Relaxed structures from a DFT study of CHCHCHCH adsorbed on Ru(0001)

They can include metastable forms and reference structures, such as a clean host or a free molecule. Learned potentials proposed many of the starting structures, and made any amorphous part.

A slab (C4H4Ru64), relaxed in rev-vdW-DF2 with the first 32 atoms held:
72
Lattice="10.8425 0 0 -5.4212 9.3898 0 0 0 22.5" pbc="T T F"
Ru 0 1.565 6
Ru 2.711 1.565 6
Ru 5.421 1.565 6
Ru 8.132 1.565 6
Ru -1.355 3.912 6
Ru 1.355 3.912 6
Ru 4.066 3.912 6
Ru 6.777 3.912 6
Ru -2.711 6.26 6
Ru 0 6.26 6
Ru 2.711 6.26 6
Ru 5.421 6.26 6
Ru -4.066 8.607 6
Ru -1.355 8.607 6
Ru 1.355 8.607 6
Ru 4.066 8.607 6
Ru 1.355 0.783 8.138
Ru 4.066 0.783 8.138
Ru 6.777 0.783 8.138
Ru 9.487 0.783 8.138
Ru 0 3.13 8.138
Ru 2.711 3.13 8.138
Ru 5.421 3.13 8.138
Ru 8.132 3.13 8.138
Ru -1.355 5.477 8.138
Ru 1.355 5.477 8.138
Ru 4.066 5.477 8.138
Ru 6.777 5.477 8.138
Ru -2.711 7.825 8.138
Ru 0 7.825 8.138
Ru 2.711 7.825 8.138
Ru 5.421 7.825 8.138
Ru -2.704 6.271 10.239
Ru -1.362 8.596 10.239
Ru 0.009 1.565 10.275
Ru 2.718 1.559 10.28
Ru 5.424 1.561 10.282
Ru 8.141 1.56 10.271
Ru -1.349 3.904 10.265
Ru 1.364 3.903 10.272
Ru 4.072 3.909 10.263
Ru 6.782 3.912 10.282
Ru 0.009 6.255 10.28
Ru 2.724 6.257 10.272
Ru 5.43 6.257 10.28
Ru -4.064 8.607 10.252
Ru 1.366 8.606 10.265
Ru 4.071 8.6 10.275
Ru 1.331 0.788 12.33
Ru 6.818 0.803 12.325
Ru 9.495 0.778 12.326
Ru 0.01 3.128 12.328
Ru 2.72 3.13 12.33
Ru 5.422 3.129 12.327
Ru 8.135 3.084 12.325
Ru 1.39 5.457 12.325
Ru 4.071 5.47 12.33
Ru 2.717 7.817 12.328
Ru 5.405 7.843 12.33
Ru 4.081 0.808 12.37
Ru -1.31 5.445 12.389
Ru 6.762 5.452 12.37
Ru 0.051 7.802 12.389
Ru -2.769 7.859 12.47
C -2.679 6.286 13.805
C -1.362 8.567 13.805
H 4.138 0.223 14.286
H 7.298 5.694 14.287
C -1.426 6.243 14.518
C -0.698 7.504 14.518
H -1.202 5.479 15.27
H 0.074 7.693 15.27

A slab (C4H4Ru64), relaxed in rev-vdW-DF2 with the first 32 atoms held:
72
Lattice="10.8425 0 0 -5.4212 9.3898 0 0 0 22.5" pbc="T T F"
Ru 0 1.565 6
Ru 2.711 1.565 6
Ru 5.421 1.565 6
Ru 8.132 1.565 6
Ru -1.355 3.912 6
Ru 1.355 3.912 6
Ru 4.066 3.912 6
Ru 6.777 3.912 6
Ru -2.711 6.26 6
Ru 0 6.26 6
Ru 2.711 6.26 6
Ru 5.421 6.26 6
Ru -4.066 8.607 6
Ru -1.355 8.607 6
Ru 1.355 8.607 6
Ru 4.066 8.607 6
Ru 1.355 0.783 8.138
Ru 4.066 0.783 8.138
Ru 6.777 0.783 8.138
Ru 9.487 0.783 8.138
Ru 0 3.13 8.138
Ru 2.711 3.13 8.138
Ru 5.421 3.13 8.138
Ru 8.132 3.13 8.138
Ru -1.355 5.477 8.138
Ru 1.355 5.477 8.138
Ru 4.066 5.477 8.138
Ru 6.777 5.477 8.138
Ru -2.711 7.825 8.138
Ru 0 7.825 8.138
Ru 2.711 7.825 8.138
Ru 5.421 7.825 8.138
Ru -0.005 6.249 10.241
Ru -1.359 8.599 10.24
Ru 0.013 1.566 10.282
Ru 2.716 1.57 10.274
Ru 5.436 1.559 10.263
Ru 8.147 1.568 10.253
Ru -1.352 3.911 10.275
Ru 1.369 3.904 10.275
Ru 4.073 3.908 10.272
Ru 6.788 3.9 10.264
Ru -2.689 6.264 10.273
Ru 2.719 6.264 10.264
Ru 5.422 6.263 10.266
Ru -4.058 8.6 10.278
Ru 1.355 8.6 10.266
Ru 4.082 8.611 10.254
Ru 1.36 0.787 12.328
Ru 9.518 0.801 12.317
Ru 0.01 3.128 12.329
Ru 2.717 3.13 12.327
Ru 8.131 3.131 12.33
Ru 5.432 3.172 12.326
Ru -1.388 5.471 12.337
Ru 4.105 5.458 12.324
Ru 6.78 5.477 12.32
Ru -2.731 7.793 12.337
Ru 5.426 7.824 12.329
Ru 4.064 0.782 12.354
Ru 6.799 0.803 12.398
Ru 1.359 5.473 12.352
Ru 2.744 7.829 12.399
Ru -0.034 7.8 12.507
C 1.351 7.082 13.868
C 0.028 9.365 13.861
H 4.597 0.578 14.331
H 1.45 6.048 14.341
C 6.718 0.03 14.538
C 2.028 8.159 14.539
H 6.955 0.796 15.282
H 2.813 7.988 15.283
